Relaxed surfaces of BaTi2O5 (Pnma)

Miller indices refer to the conventional cell with roughly a = 10.3 Å, b = 3.9 Å, c = 10.9 Å. A slab's termination, or an adsorbate's site, needn't be the most stable one. Unless it was free, the lattice is the bulk crystal's, which may come from another functional.

A (100) slab (4 Ba, 20 O and 8 Ti atoms), relaxed in r2SCAN:
32
Lattice="3.9185 0 0 0 10.9147 0 0 0 27.136" pbc="T T F"
O 0.98 3.768 8.317
Ba 2.939 2.062 8.476
O 0.98 0.843 9.515
Ti 0.98 4.497 9.912
O 2.939 4.764 10.101
O 0.98 6.379 10.471
Ti 2.939 6.612 10.923
O 2.939 8.455 10.906
O 0.98 3.078 11.097
Ti 0.98 1.072 11.261
O 2.939 0.909 11.504
O 0.98 10.189 11.935
Ti 2.939 9.855 12.052
O 2.939 6.221 12.602
Ba 2.939 3.512 13.045
O 0.98 1.702 13.445
O 2.939 9.212 13.691
Ba 0.98 7.403 14.091
O 0.98 4.694 14.534
Ti 0.98 1.06 15.084
O 2.939 0.725 15.201
O 0.98 10.005 15.632
Ti 2.939 9.843 15.875
O 2.939 7.837 16.039
O 0.98 2.459 16.23
Ti 0.98 4.303 16.213
O 2.939 4.536 16.665
O 0.98 6.151 17.035
Ti 2.939 6.418 17.224
O 2.939 10.072 17.621
Ba 0.98 8.853 18.66
O 2.939 7.147 18.819

A (110) slab (12 Ba, 60 O and 24 Ti atoms), relaxed in r2SCAN:
96
Lattice="10.9147 0 0 0 11.0242 0 0 0 27.3413" pbc="T T F"
O 10.484 2.742 7.838
O 2.978 2.021 7.947
O 6.149 1.425 8.412
Ti 1.107 1.981 8.409
Ti 4.394 1.048 8.744
O 0.6 0.421 8.957
O 9.315 5.165 8.995
Ba 8.92 11.022 9.007
O 3.979 10.398 9.123
Ba 3.548 4.569 9.301
Ti 9.916 3.678 9.468
O 6.161 4.136 9.47
O 8.487 2.495 9.884
O 1.072 3.153 9.856
O 2.357 8.397 9.912
O 6.205 8.971 9.868
Ti 6.568 2.539 9.961
O 4.587 6.826 10.149
Ti 4.355 8.581 10.063
O 10.155 7.962 10.247
O 4.543 1.991 10.323
Ba 7.413 6.429 10.36
Ti 1 7.412 10.584
O 1.579 5.749 10.774
O 7.124 0.381 10.921
Ba 1.894 10.787 11.16
O 10.051 10.431 11.417
O 10.171 4.071 11.485
Ti 6.482 9.887 11.506
Ti 1.156 3.621 11.794
O 3.099 3.703 11.802
O 4.495 9.253 11.798
Ti 9.787 8.772 11.937
O 6.341 2.896 11.973
O 7.872 8.778 11.98
Ti 4.427 2.467 12.264
O 0.844 8.207 12.263
O 0.896 2.029 12.442
Ba 8.999 1.582 12.524
O 9.276 6.643 12.545
O 3.808 0.949 12.825
O 6.275 5.625 12.869
Ba 3.515 6.203 12.895
Ti 9.892 5.127 13.105
O 0.887 4.758 13.384
O 6.16 10.349 13.427
Ti 6.582 4.044 13.539
O 8.489 4.022 13.624
O 2.426 9.788 13.717
Ti 4.332 9.766 13.802
O 4.755 3.46 13.915
O 10.027 9.052 13.957
Ti 1.022 8.683 14.236
Ba 7.4 7.607 14.447
O 7.106 1.837 14.516
O 4.64 8.185 14.473
Ba 1.916 1.204 14.817
O 1.639 7.166 14.796
O 10.018 0.757 14.899
Ti 6.488 0.319 15.077
O 10.071 5.603 15.078
Ti 1.127 5.038 15.404
O 3.043 5.032 15.361
O 4.573 10.913 15.369
O 6.42 4.557 15.543
O 7.816 10.106 15.539
Ti 9.759 10.189 15.548
Ti 4.433 3.923 15.835
O 0.864 3.379 15.924
O 0.744 9.739 15.856
Ba 9.021 3.023 16.182
O 3.791 2.405 16.421
O 9.336 8.06 16.567
Ti 9.914 6.397 16.757
O 6.372 0.795 17.018
Ba 3.502 7.381 16.981
O 0.76 5.848 17.095
O 6.328 6.984 17.193
Ti 6.56 5.229 17.278
Ti 4.347 0.246 17.38
O 8.558 5.413 17.429
O 2.428 0.291 17.457
O 4.71 4.839 17.473
O 9.843 10.657 17.485
O 4.753 9.674 17.872
Ti 0.999 10.132 17.874
Ba 7.366 9.241 18.04
O 6.936 3.412 18.218
Ba 1.995 2.788 18.334
O 1.599 8.644 18.346
O 10.314 2.365 18.385
Ti 6.521 1.737 18.597
Ti 9.808 0.804 18.932
O 4.766 1.361 18.929
O 7.937 0.765 19.394
O 0.431 0.044 19.503

A (010) slab (12 Ba, 60 O and 24 Ti atoms), relaxed in r2SCAN:
96
Lattice="10.3043 0 0 0 10.9147 0 0 0 25.5962" pbc="T T F"
O 5.355 1.457 7.781
O 2.508 2.405 7.812
O 7.66 3.052 7.812
O 0.203 4.001 7.781
O 9.176 0.715 7.855
O 4.024 4.743 7.855
O 8.283 6.231 7.923
Ba 4.426 7.336 7.908
Ba 9.578 9.036 7.908
O 3.13 10.141 7.923
O 1.843 6.228 7.979
O 6.995 10.144 7.979
Ti 3.677 1.013 8.076
Ti 7.477 1.089 8.058
Ti 2.325 4.368 8.058
Ti 8.829 4.444 8.076
Ba 0.483 1.897 9.676
Ba 5.635 3.561 9.676
O 6.152 6.281 9.756
Ti 1.484 6.502 9.81
Ti 7.887 6.561 9.794
O 10.172 7.157 9.823
O 5.02 9.215 9.823
Ti 2.735 9.811 9.794
Ti 6.636 9.87 9.81
O 1 10.091 9.756
O 3.413 0.819 9.908
O 7.19 0.951 9.889
O 2.037 4.506 9.889
O 8.565 4.638 9.908
O 2.731 7.894 9.862
O 7.883 8.478 9.862
O 9.279 0.841 11.786
O 2.404 2.397 11.846
O 7.556 3.061 11.846
O 4.127 4.616 11.786
O 1.787 6.203 11.795
O 8.213 6.325 11.801
Ba 4.643 7.36 11.826
Ba 9.795 9.012 11.826
O 3.061 10.047 11.801
O 6.939 10.169 11.795
Ti 3.65 1.031 11.888
Ti 7.56 1.138 11.865
O 5.274 1.649 11.852
O 0.122 3.809 11.852
Ti 2.408 4.32 11.865
Ti 8.802 4.426 11.888
Ti 1.502 6.488 13.708
Ti 7.896 6.595 13.731
O 10.182 7.106 13.744
O 2.748 7.854 13.75
O 7.9 8.518 13.75
O 5.03 9.266 13.744
Ti 2.744 9.777 13.731
Ti 6.655 9.884 13.708
O 3.365 0.746 13.801
O 7.244 0.868 13.796
Ba 0.509 1.902 13.771
Ba 5.661 3.555 13.771
O 2.092 4.59 13.796
O 8.517 4.711 13.801
O 6.178 6.298 13.811
O 1.025 10.074 13.811
O 2.421 2.436 15.735
O 7.573 3.021 15.735
O 1.74 6.277 15.689
O 8.267 6.409 15.707
O 3.115 9.963 15.707
O 6.892 10.095 15.689
O 9.304 0.823 15.84
Ti 3.668 1.044 15.786
Ti 7.569 1.103 15.802
O 5.284 1.699 15.773
O 0.132 3.758 15.773
Ti 2.417 4.354 15.802
Ti 8.82 4.413 15.786
O 4.152 4.634 15.84
Ba 4.669 7.354 15.92
Ba 9.821 9.018 15.92
Ti 1.475 6.47 17.52
Ti 7.979 6.547 17.538
Ti 2.827 9.825 17.538
Ti 6.627 9.902 17.52
O 3.309 0.771 17.617
O 8.461 4.686 17.617
O 7.174 0.774 17.673
Ba 0.726 1.879 17.688
Ba 5.878 3.578 17.688
O 2.022 4.683 17.673
O 6.28 6.172 17.741
O 1.128 10.2 17.741
O 10.102 6.914 17.815
O 2.644 7.863 17.785
O 7.796 8.509 17.785
O 4.949 9.458 17.815

A (111) slab (16 Ba, 80 O and 32 Ti atoms), relaxed in r2SCAN:
128
Lattice="11.0242 0 0 1.3928 11.5128 0 0 0 30.6182" pbc="T T F"
O 5.764 7.412 8.065
O 3.656 9.77 8.201
O 6.057 1.75 8.361
Ti 5.185 9.143 8.593
Ba 9.399 6.147 8.932
O 5.529 4.682 9.025
O 6.38 10.473 9.073
Ti 6.609 3.18 9.252
O 8.413 3.595 9.359
O 3.55 1.364 9.586
Ti 5.167 0.71 9.714
O 9.656 1.096 9.72
Ti 5.669 6.479 9.658
O 9.776 8.45 9.865
Ba 2.613 11.494 9.902
Ba 3.014 3.892 9.973
O 11.742 6.663 10.212
O 5.037 8.313 10.267
O 0.695 2.667 10.359
Ti 9.946 2.776 10.405
O 7.273 6.518 10.356
O 8.54 11.5 10.483
Ti 11.286 8.435 10.747
O 5.934 2.522 10.804
Ti 8.716 0.28 11.138
O 10.072 4.738 11.061
O 4.338 6.117 11.242
O 2.355 8.761 11.203
O 11.286 10.345 11.166
Ba 7.583 9.198 11.324
O 4.775 0.282 11.764
Ti 3.831 7.993 11.761
Ti 11.338 5.783 11.868
O 9.177 2.125 12
O 1.831 4.952 12.169
Ba 7.762 4.757 12.391
O 10.88 7.711 12.398
O 4.028 3.455 12.464
O 2.027 0.053 12.559
Ti 5.207 1.99 12.58
O 4.918 9.206 12.686
Ti 3.969 5.276 13.078
O 9.679 11.462 13.125
Ti 4.99 11.058 13.154
O 8.243 7.304 13.347
O 6.686 2.367 13.433
Ba 1.529 2.624 13.427
O 3.319 7.123 13.433
Ba 1.339 10.077 13.642
O 10.398 5.529 13.664
O 5.558 5.408 13.786
O 7.181 10.272 13.915
O 4.13 1.244 14.048
Ti 8.811 1.624 13.953
Ti 9.825 7.374 14.086
O 10.462 1.191 14.353
O 8.831 3.482 14.592
O 9.849 9.214 14.646
Ti 8.703 10.665 14.662
O 2.959 4.949 14.776
Ba 6.077 7.957 14.808
O 11.944 7.634 14.937
O 4.522 10.649 15.103
Ti 2.432 6.839 15.229
Ti 9.985 4.674 15.39
O 7.895 0.864 15.515
O 0.473 3.878 15.681
Ba 6.34 3.555 15.81
O 9.458 6.564 15.842
Ti 3.714 0.848 15.956
O 2.568 2.299 15.972
O 3.586 8.03 16.026
O 1.955 10.322 16.266
Ti 2.592 4.139 16.532
O 8.287 10.269 16.57
O 5.236 1.24 16.703
Ti 3.606 9.888 16.665
O 6.859 6.105 16.832
Ba 11.078 1.436 16.976
O 2.019 5.984 16.954
O 9.098 4.39 17.185
Ba 10.888 8.888 17.191
O 5.731 9.146 17.185
O 4.174 4.209 17.271
O 2.738 0.051 17.493
Ti 7.427 0.455 17.464
Ti 8.448 6.236 17.541
O 7.499 2.307 17.932
Ti 7.21 9.523 18.038
O 10.39 11.46 18.059
O 1.537 3.802 18.22
Ba 4.655 6.756 18.227
O 8.389 8.058 18.154
O 10.586 6.561 18.45
O 3.24 9.388 18.618
Ti 1.079 5.729 18.75
Ti 8.586 3.52 18.857
O 7.642 11.23 18.854
Ba 4.834 2.315 19.294
O 10.062 2.752 19.415
O 8.079 5.395 19.376
O 1.131 1.168 19.453
Ti 3.701 11.233 19.48
O 2.345 6.775 19.558
O 6.483 8.991 19.814
Ti 1.131 3.077 19.871
O 3.877 0.013 20.136
Ti 2.471 8.737 20.213
O 5.144 4.995 20.262
O 11.722 8.845 20.259
O 7.38 3.2 20.352
O 0.675 4.85 20.407
Ba 9.403 7.621 20.645
Ba 9.804 0.019 20.716
O 2.641 3.062 20.753
O 2.761 10.417 20.898
Ti 7.25 10.803 20.904
Ti 6.748 5.034 20.96
O 8.867 10.149 21.032
O 4.004 7.918 21.259
Ti 5.808 8.333 21.366
O 6.037 1.04 21.546
O 6.888 6.831 21.593
Ba 3.018 5.366 21.686
Ti 7.232 2.369 22.025
O 6.36 9.763 22.258
O 8.761 1.743 22.417
O 6.653 4.101 22.554
